Relaxed structures from a DFT study of interstitial Fe at the 30° Shockley partial in Si (Fd-3m)

They can include metastable forms and reference structures, such as a clean host or a free molecule. Learned potentials proposed many of the starting structures, and made any amorphous part.

The defect in the perfect supercell (FeSi576, net moment 2 μB), relaxed in r2SCAN:
577
Lattice="20.0042 -18.8602 0 20.0042 18.8602 0 0 0 15.3993" pbc="T T T"
Si 20.004 -16.503 0
Si 22.226 -15.717 0
Si 15.559 -13.359 0
Si 22.227 -13.36 0
Si 17.781 -12.573 0
Si 24.449 -12.574 0
Si 11.113 -10.216 0
Si 17.781 -10.216 0
Si 24.449 -10.216 0
Si 13.336 -9.43 0
Si 20.004 -9.43 0
Si 26.671 -9.431 0.001
Si 13.336 -7.072 0
Si 20.004 -7.073 0
Si 26.672 -7.073 0
Si 8.891 -6.287 0
Si 15.559 -6.287 0
Si 22.227 -6.287 0.001
Si 8.891 -3.929 0
Si 15.559 -3.929 0
Si 22.227 -3.929 0
Si 28.888 -3.933 -0.001
Si 4.446 -3.143 0.001
Si 11.113 -3.143 0
Si 17.781 -3.143 0
Si 24.45 -3.144 0
Si 31.107 -3.136 0.018
Si 4.445 -0.786 0
Si 11.113 -0.786 0
Si 17.782 -0.786 0
Si 24.45 -0.786 0
Si 31.119 -0.779 -0.001
Si 37.784 -0.787 0
Si -0.002 -0.001 0
Si 6.668 0 0
Si 13.336 0 0
Si 20.004 0 0
Si 26.673 -0.001 -0.001
Si 6.668 2.358 0
Si 13.336 2.357 0
Si 20.004 2.358 0
Si 26.673 2.357 0
Si 33.341 2.357 0
Si 8.891 3.144 0
Si 15.559 3.143 0
Si 22.227 3.143 0
Si 28.895 3.143 0
Si 35.563 3.144 0.001
Si 8.891 5.501 0
Si 15.559 5.5 0.001
Si 22.227 5.501 0
Si 28.895 5.501 0
Si 11.114 6.288 0
Si 17.782 6.287 0
Si 24.45 6.287 0
Si 31.118 6.287 0.001
Si 11.114 8.646 0
Si 17.782 8.645 0
Si 24.45 8.644 0
Si 13.336 9.433 0.001
Si 20.005 9.43 0.001
Si 26.672 9.43 0
Si 20.004 11.787 0
Si 26.672 11.788 0
Si 15.562 12.571 0.006
Si 22.227 12.573 0
Si 22.228 14.931 0.001
Si 17.778 15.716 0.002
Si 18.893 -15.717 1.925
Si 18.893 -13.359 1.925
Si 25.561 -13.359 1.925
Si 14.447 -12.573 1.925
Si 21.115 -12.573 1.925
Si 14.447 -10.216 1.925
Si 21.115 -10.216 1.925
Si 27.784 -10.216 1.925
Si 10.002 -9.43 1.925
Si 16.67 -9.43 1.925
Si 23.338 -9.43 1.925
Si 10.002 -7.072 1.925
Si 16.67 -7.072 1.925
Si 23.338 -7.073 1.925
Si 30.007 -7.073 1.924
Si 12.225 -6.287 1.925
Si 18.893 -6.287 1.925
Si 25.561 -6.287 1.925
Si 32.231 -6.289 1.924
Si 5.557 -3.929 1.925
Si 12.225 -3.929 1.925
Si 18.893 -3.929 1.925
Si 25.56 -3.93 1.926
Si 32.234 -3.933 1.929
Si 7.78 -3.143 1.925
Si 14.447 -3.143 1.925
Si 21.115 -3.143 1.925
Si 27.782 -3.144 1.927
Si 34.455 -3.144 1.923
Si 1.111 -0.786 1.925
Si 7.779 -0.786 1.925
Si 14.447 -0.786 1.925
Si 21.116 -0.786 1.925
Si 27.784 -0.786 1.925
Si 34.452 -0.787 1.924
Si 3.334 0 1.925
Si 10.002 0 1.925
Si 16.67 0 1.925
Si 23.339 0 1.925
Si 30.006 0.001 1.926
Si 36.674 0 1.925
Si 3.334 2.357 1.925
Si 10.002 2.358 1.925
Si 16.67 2.357 1.925
Si 23.338 2.357 1.925
Si 30.006 2.359 1.926
Si 36.674 2.357 1.925
Si 5.556 3.143 1.925
Si 12.225 3.144 1.925
Si 18.893 3.143 1.925
Si 25.561 3.143 1.925
Si 32.229 3.143 1.925
Si 12.225 5.501 1.925
Si 18.893 5.501 1.925
Si 25.561 5.501 1.925
Si 32.229 5.501 1.925
Si 7.779 6.287 1.925
Si 14.448 6.287 1.925
Si 21.116 6.286 1.925
Si 27.784 6.287 1.925
Si 14.448 8.644 1.925
Si 21.116 8.644 1.925
Si 27.784 8.644 1.925
Si 10.002 9.43 1.925
Si 16.671 9.429 1.926
Si 23.339 9.43 1.925
Si 16.672 11.786 1.928
Si 23.339 11.788 1.925
Si 18.894 12.573 1.926
Si 25.561 12.573 1.925
Si 18.893 14.931 1.925
Si 21.115 15.717 1.925
Si 11.113 -10.216 3.85
Si 17.781 -10.216 3.85
Si 24.449 -10.216 3.85
Si 13.336 -7.072 3.85
Si 8.891 -3.929 3.85
Si 15.559 -3.929 3.85
Si 22.226 -3.929 3.85
Si 35.564 -3.929 3.85
Si 4.445 -0.786 3.85
Si 11.113 -0.786 3.85
Si 17.782 -0.786 3.85
Si 24.45 -0.786 3.85
Si 13.336 0 3.85
Si 20.005 0 3.85
Si 13.336 2.358 3.85
Si 20.004 2.357 3.85
Si 8.891 5.501 3.85
Si 28.895 5.502 3.85
Si 17.782 8.643 3.85
Si 24.45 8.644 3.85
Si 13.337 9.429 3.85
Si 26.672 11.788 3.85
Si 20.004 -16.503 3.85
Si 22.227 -15.717 3.85
Si 15.559 -13.359 3.85
Si 22.227 -13.359 3.85
Si 17.781 -12.573 3.85
Si 24.449 -12.573 3.85
Si 13.336 -9.43 3.85
Si 20.004 -9.43 3.85
Si 26.672 -9.43 3.85
Si 20.004 -7.072 3.85
Si 26.673 -7.073 3.85
Si 8.891 -6.287 3.85
Si 15.559 -6.286 3.85
Si 22.227 -6.287 3.85
Si 28.896 -6.288 3.85
Si 28.895 -3.931 3.85
Si 4.445 -3.143 3.85
Si 11.114 -3.143 3.85
Si 17.782 -3.143 3.85
Si 24.448 -3.143 3.85
Si 31.117 -3.143 3.85
Si 31.119 -0.786 3.85
Si 37.786 -0.786 3.85
Si 0 0 3.85
Si 6.668 0 3.85
Si 26.673 0 3.85
Si 33.342 -0.001 3.85
Si 6.668 2.357 3.85
Si 26.672 2.357 3.85
Si 33.341 2.357 3.85
Si 8.891 3.143 3.85
Si 15.559 3.143 3.85
Si 22.227 3.143 3.85
Si 28.894 3.144 3.85
Si 35.563 3.143 3.85
Si 15.559 5.501 3.85
Si 22.227 5.5 3.85
Si 11.114 6.287 3.85
Si 17.782 6.286 3.85
Si 24.45 6.286 3.85
Si 31.118 6.287 3.85
Si 11.114 8.644 3.85
Si 20.005 9.43 3.85
Si 26.673 9.43 3.85
Si 13.337 11.786 3.85
Si 20.006 11.787 3.85
Si 15.559 12.573 3.85
Si 22.228 12.573 3.85
Si 22.227 14.931 3.85
Si 17.782 15.717 3.85
Si 18.893 -15.717 5.775
Si 18.893 -13.359 5.775
Si 25.561 -13.359 5.775
Si 14.447 -12.573 5.775
Si 21.115 -12.573 5.775
Si 14.447 -10.216 5.775
Si 21.115 -10.216 5.775
Si 27.784 -10.216 5.775
Si 10.002 -9.43 5.775
Si 16.67 -9.43 5.775
Si 23.338 -9.43 5.775
Si 10.002 -7.072 5.775
Si 16.67 -7.072 5.775
Si 23.338 -7.073 5.775
Si 30.007 -7.073 5.776
Si 12.225 -6.287 5.775
Si 18.893 -6.287 5.775
Si 25.561 -6.287 5.775
Si 32.231 -6.289 5.777
Si 5.557 -3.929 5.775
Si 12.225 -3.929 5.775
Si 18.893 -3.929 5.775
Si 25.56 -3.93 5.775
Si 32.234 -3.933 5.771
Si 7.78 -3.143 5.775
Si 14.447 -3.143 5.775
Si 21.115 -3.143 5.775
Si 27.782 -3.144 5.774
Si 34.455 -3.144 5.777
Si 1.111 -0.786 5.775
Si 7.779 -0.786 5.775
Si 14.448 -0.786 5.775
Si 21.116 -0.786 5.775
Si 27.784 -0.786 5.775
Si 34.452 -0.787 5.776
Si 3.334 0 5.775
Si 10.002 0 5.775
Si 16.67 0 5.775
Si 23.339 0 5.775
Si 30.006 0.001 5.774
Si 36.675 0 5.775
Si 3.334 2.357 5.775
Si 10.002 2.358 5.775
Si 16.67 2.357 5.775
Si 23.338 2.357 5.775
Si 30.006 2.359 5.775
Si 36.674 2.357 5.775
Si 5.556 3.143 5.775
Si 12.225 3.144 5.775
Si 18.893 3.143 5.775
Si 25.561 3.143 5.775
Si 32.229 3.143 5.775
Si 12.225 5.501 5.775
Si 18.893 5.501 5.775
Si 25.561 5.501 5.775
Si 32.229 5.501 5.775
Si 7.779 6.287 5.775
Si 14.448 6.287 5.775
Si 21.116 6.286 5.775
Si 27.784 6.287 5.775
Si 14.448 8.644 5.775
Si 21.116 8.644 5.775
Si 27.784 8.644 5.775
Si 10.002 9.43 5.775
Si 16.671 9.429 5.774
Si 23.339 9.43 5.775
Si 16.672 11.786 5.772
Si 23.339 11.787 5.775
Si 18.894 12.573 5.775
Si 25.561 12.573 5.775
Si 18.893 14.931 5.775
Si 21.115 15.717 5.775
Si 20.004 -16.503 7.7
Si 22.226 -15.717 7.7
Si 15.559 -13.359 7.7
Si 22.227 -13.36 7.7
Si 17.781 -12.573 7.7
Si 24.449 -12.574 7.7
Si 11.113 -10.216 7.7
Si 17.781 -10.216 7.7
Si 24.449 -10.216 7.7
Si 13.336 -9.43 7.7
Si 20.004 -9.43 7.7
Si 26.671 -9.431 7.7
Si 13.336 -7.072 7.7
Si 20.004 -7.073 7.7
Si 26.673 -7.073 7.7
Si 8.891 -6.287 7.7
Si 15.559 -6.287 7.7
Si 22.227 -6.287 7.7
Si 28.896 -6.289 7.702
Si 8.891 -3.929 7.7
Si 15.559 -3.929 7.7
Si 22.227 -3.929 7.7
Si 28.889 -3.932 7.701
Si 35.562 -3.937 7.702
Si 4.446 -3.143 7.7
Si 11.113 -3.143 7.7
Si 17.781 -3.143 7.7
Si 24.45 -3.144 7.7
Si 31.107 -3.136 7.682
Si 4.445 -0.786 7.7
Si 11.114 -0.786 7.7
Si 17.782 -0.786 7.7
Si 24.45 -0.786 7.7
Si 31.119 -0.779 7.701
Si 37.784 -0.787 7.7
Si -0.002 -0.001 7.7
Si 6.668 0 7.7
Si 13.336 0 7.7
Si 20.004 0 7.7
Si 26.673 -0.001 7.701
Si 33.343 0 7.702
Si 6.668 2.358 7.7
Si 13.336 2.357 7.7
Si 20.004 2.358 7.7
Si 26.673 2.357 7.7
Si 33.341 2.358 7.7
Si 8.891 3.144 7.7
Si 15.559 3.143 7.7
Si 22.227 3.143 7.7
Si 28.895 3.143 7.7
Si 35.563 3.144 7.7
Si 8.891 5.501 7.7
Si 15.56 5.5 7.699
Si 22.227 5.501 7.7
Si 28.895 5.501 7.7
Si 11.114 6.288 7.7
Si 17.782 6.287 7.7
Si 24.45 6.287 7.7
Si 31.118 6.287 7.7
Si 11.114 8.646 7.7
Si 17.782 8.645 7.7
Si 24.45 8.644 7.7
Si 13.336 9.433 7.699
Si 20.005 9.43 7.7
Si 26.672 9.43 7.7
Si 13.343 11.791 7.702
Si 20.004 11.787 7.7
Si 26.672 11.788 7.7
Si 15.562 12.571 7.695
Si 22.227 12.573 7.7
Si 22.228 14.931 7.699
Si 17.778 15.716 7.699
Si 18.892 -15.717 9.625
Si 18.893 -13.359 9.625
Si 25.561 -13.36 9.625
Si 14.447 -12.573 9.625
Si 21.115 -12.573 9.625
Si 14.448 -10.216 9.625
Si 21.115 -10.216 9.625
Si 27.783 -10.216 9.624
Si 10.002 -9.43 9.625
Si 16.67 -9.43 9.625
Si 23.338 -9.43 9.625
Si 30.005 -9.427 9.624
Si 10.002 -7.072 9.625
Si 16.67 -7.072 9.625
Si 23.337 -7.073 9.624
Si 30.005 -7.07 9.632
Si 12.225 -6.287 9.625
Si 18.893 -6.287 9.625
Si 25.56 -6.287 9.624
Si 32.226 -6.291 9.62
Si 5.557 -3.929 9.625
Si 12.225 -3.929 9.625
Si 18.893 -3.929 9.625
Si 25.561 -3.929 9.625
Si 32.214 -3.919 9.598
Si 7.779 -3.143 9.625
Si 14.447 -3.143 9.625
Si 21.115 -3.143 9.625
Si 27.784 -3.145 9.629
Si 34.454 -3.14 9.62
Si 1.111 -0.786 9.624
Si 7.779 -0.786 9.625
Si 14.448 -0.786 9.625
Si 21.116 -0.786 9.625
Si 27.785 -0.787 9.626
Si 34.448 -0.786 9.631
Si 3.334 0 9.625
Si 10.002 0 9.625
Si 16.67 0 9.625
Si 23.338 0 9.625
Si 30.008 0 9.628
Si 36.671 0 9.624
Si 3.334 2.357 9.625
Si 10.002 2.357 9.625
Si 16.67 2.357 9.625
Si 23.338 2.357 9.625
Si 30.006 2.358 9.625
Si 36.674 2.357 9.624
Si 5.556 3.143 9.625
Si 12.225 3.143 9.625
Si 18.893 3.144 9.625
Si 25.561 3.143 9.625
Si 32.228 3.144 9.624
Si 12.225 5.501 9.624
Si 18.893 5.501 9.625
Si 25.561 5.501 9.625
Si 32.229 5.501 9.624
Si 7.779 6.287 9.625
Si 14.448 6.285 9.624
Si 21.116 6.287 9.625
Si 27.784 6.287 9.625
Si 14.451 8.643 9.619
Si 21.116 8.644 9.625
Si 27.784 8.644 9.625
Si 16.671 9.433 9.624
Si 23.338 9.43 9.625
Si 16.665 11.791 9.62
Si 23.338 11.787 9.625
Si 18.89 12.571 9.624
Si 25.561 12.573 9.625
Si 18.895 14.928 9.619
Si 21.117 15.717 9.624
Si 20.004 -16.502 11.55
Si 22.227 -15.717 11.55
Si 15.559 -13.359 11.55
Si 22.227 -13.359 11.55
Si 17.782 -12.573 11.55
Si 24.449 -12.574 11.55
Si 11.114 -10.216 11.55
Si 17.782 -10.216 11.55
Si 24.449 -10.216 11.55
Si 13.336 -9.43 11.55
Si 20.004 -9.43 11.55
Si 26.671 -9.431 11.55
Si 13.336 -7.072 11.55
Si 20.004 -7.073 11.55
Si 26.668 -7.074 11.55
Si 8.891 -6.287 11.55
Si 15.559 -6.287 11.55
Si 22.227 -6.287 11.55
Si 28.888 -6.289 11.55
Fe 33.339 -4.715 11.549
Si 8.891 -3.929 11.55
Si 15.559 -3.929 11.55
Si 22.226 -3.929 11.55
Si 35.593 -3.918 11.549
Si 4.445 -3.144 11.55
Si 11.114 -3.143 11.55
Si 17.782 -3.143 11.55
Si 24.449 -3.143 11.55
Si 31.112 -3.14 11.55
Si 4.445 -0.786 11.55
Si 11.114 -0.786 11.55
Si 17.782 -0.786 11.55
Si 24.45 -0.786 11.55
Si 31.126 -0.786 11.55
Si 37.784 -0.779 11.55
Si 0.001 0.001 11.55
Si 6.668 0 11.55
Si 13.336 0 11.55
Si 20.004 0 11.55
Si 26.672 0 11.55
Si 33.34 0.007 11.55
Si 6.668 2.357 11.55
Si 13.336 2.358 11.55
Si 20.004 2.357 11.55
Si 26.672 2.357 11.55
Si 33.34 2.362 11.55
Si 8.89 3.143 11.55
Si 15.559 3.144 11.55
Si 22.227 3.143 11.55
Si 28.895 3.144 11.55
Si 35.564 3.144 11.55
Si 8.89 5.5 11.55
Si 15.559 5.501 11.55
Si 22.227 5.501 11.55
Si 28.895 5.501 11.55
Si 11.113 6.285 11.55
Si 17.782 6.288 11.55
Si 24.45 6.287 11.55
Si 31.118 6.287 11.55
Si 11.106 8.643 11.55
Si 17.781 8.646 11.55
Si 24.45 8.644 11.55
Si 13.336 9.407 11.549
Si 20.004 9.43 11.55
Si 26.672 9.43 11.55
Si 13.336 11.755 11.55
Si 20.002 11.787 11.55
Si 26.672 11.788 11.55
Si 15.564 12.569 11.55
Si 22.225 12.573 11.55
Si 22.227 14.93 11.55
Si 28.898 -3.937 11.55
Si 17.803 15.724 11.55
Si 18.892 -15.717 13.475
Si 18.893 -13.359 13.475
Si 25.561 -13.359 13.475
Si 14.447 -12.573 13.475
Si 21.115 -12.573 13.475
Si 14.447 -10.216 13.475
Si 21.115 -10.216 13.475
Si 27.783 -10.216 13.475
Si 10.002 -9.43 13.475
Si 16.67 -9.43 13.475
Si 23.338 -9.43 13.475
Si 30.005 -9.427 13.475
Si 10.002 -7.072 13.475
Si 16.67 -7.072 13.475
Si 23.337 -7.073 13.475
Si 30.004 -7.069 13.468
Si 12.225 -6.287 13.475
Si 18.893 -6.287 13.475
Si 25.56 -6.287 13.475
Si 32.226 -6.291 13.479
Si 5.557 -3.929 13.474
Si 12.225 -3.929 13.475
Si 18.893 -3.929 13.475
Si 25.561 -3.929 13.474
Si 32.214 -3.919 13.501
Si 7.779 -3.143 13.475
Si 14.447 -3.143 13.475
Si 21.115 -3.143 13.475
Si 27.784 -3.145 13.471
Si 34.454 -3.139 13.479
Si 1.111 -0.786 13.475
Si 7.779 -0.786 13.475
Si 14.448 -0.786 13.475
Si 21.116 -0.786 13.475
Si 27.785 -0.787 13.473
Si 34.448 -0.785 13.468
Si 3.334 0 13.475
Si 10.002 0 13.475
Si 16.67 0 13.475
Si 23.338 0 13.475
Si 30.008 0 13.471
Si 36.671 0 13.475
Si 3.334 2.357 13.475
Si 10.002 2.358 13.475
Si 16.67 2.357 13.475
Si 23.338 2.357 13.475
Si 30.006 2.357 13.474
Si 36.674 2.358 13.475
Si 5.556 3.143 13.475
Si 12.225 3.144 13.475
Si 18.893 3.144 13.475
Si 25.561 3.143 13.475
Si 32.228 3.144 13.475
Si 12.225 5.501 13.475
Si 18.893 5.501 13.474
Si 25.561 5.501 13.475
Si 32.229 5.501 13.475
Si 7.779 6.287 13.475
Si 14.448 6.285 13.475
Si 21.116 6.287 13.475
Si 27.784 6.287 13.475
Si 14.451 8.643 13.48
Si 21.116 8.644 13.475
Si 27.784 8.644 13.475
Si 16.671 9.433 13.475
Si 23.338 9.43 13.475
Si 16.665 11.791 13.479
Si 23.338 11.787 13.474
Si 18.89 12.571 13.475
Si 25.561 12.573 13.475
Si 18.895 14.928 13.481
Si 21.117 15.717 13.475
Si 28.896 -6.289 15.397
Si 35.562 -3.937 15.397
Si 33.343 0 15.397
Si 13.343 11.791 15.398
